Relaxed crystal structures

HgCd2Se2S (Cmc21), relaxed in r2SCAN+rVV10:
{"group": "Cmc2_1", "cell": {"a": 12.789, "b": 7.384, "c": 6.973}, "sites": [["Hg", "4a", 0, 0.1594, 0], ["Cd", "8b", 0.162, 0.3276, 0.4818], ["Se", "8b", 0.1659, 0.3335, 0.861], ["S", "4a", 0, 0.164, 0.3662]]}

Cd2Zn2TeSe3 (C2), relaxed in r2SCAN+rVV10:
{"group": "C2", "cell": {"a": 13.201, "b": 6.003, "c": 6.011, "beta": 116.51}, "sites": [["Cd", "4c", 0.1293, 0, 0.8688], ["Zn", "4c", 0.1301, 0.523, 0.3917], ["Te", "2a", 0, 0.2896, 0], ["Se", "2b", 0, 0.7365, 0.5], ["Se", "4c", 0.2499, 0.2645, 0.7227]]}

Cd3Se2S (Cc), relaxed in r2SCAN+rVV10:
{"group": "Cc", "cell": {"a": 7.37, "b": 12.759, "c": 7.365, "beta": 109.43}, "sites": [["Cd", "4a", 0, 0.0779, 0], ["Cd", "4a", 0.0028, 0.2437, 0.5126], ["Cd", "4a", 0.0159, 0.4164, 0.0132], ["Se", "4a", 0.3803, 0.0841, 0.1334], ["Se", "4a", 0.3817, 0.2522, 0.6332], ["S", "4a", 0.381, 0.4187, 0.134]]}

Cd3Se2S (Cmc21), relaxed in r2SCAN+rVV10:
{"group": "Cmc2_1", "cell": {"a": 12.764, "b": 7.377, "c": 6.939}, "sites": [["Cd", "4a", 0, 0.1568, 0], ["Cd", "8b", 0.1617, 0.3283, 0.4836], ["Se", "8b", 0.165, 0.3318, 0.8648], ["S", "4a", 0, 0.1628, 0.3656]]}

Cd4Se3S (Pmn21), relaxed in r2SCAN+rVV10:
{"group": "Pmn2_1", "cell": {"a": 8.545, "b": 7.398, "c": 6.967}, "sites": [["Cd", "2a", 0, 0.1548, 0], ["Cd", "2a", 0, 0.83, 0.4847], ["Cd", "4b", 0.2437, 0.6706, 0.0009], ["Se", "2a", 0, 0.1634, 0.6203], ["Se", "4b", 0.249, 0.3322, 0.1212], ["S", "2a", 0, 0.8314, 0.1204]]}

Cd4Se3S (P-43m), relaxed in r2SCAN+rVV10:
{"group": "P-43m", "cell": {"a": 6.038}, "sites": [["S", "1a", 0, 0, 0], ["Se", "3c", 0, 0.5, 0.5], ["Cd", "4e", 0.2439, 0.2439, 0.2439]]}
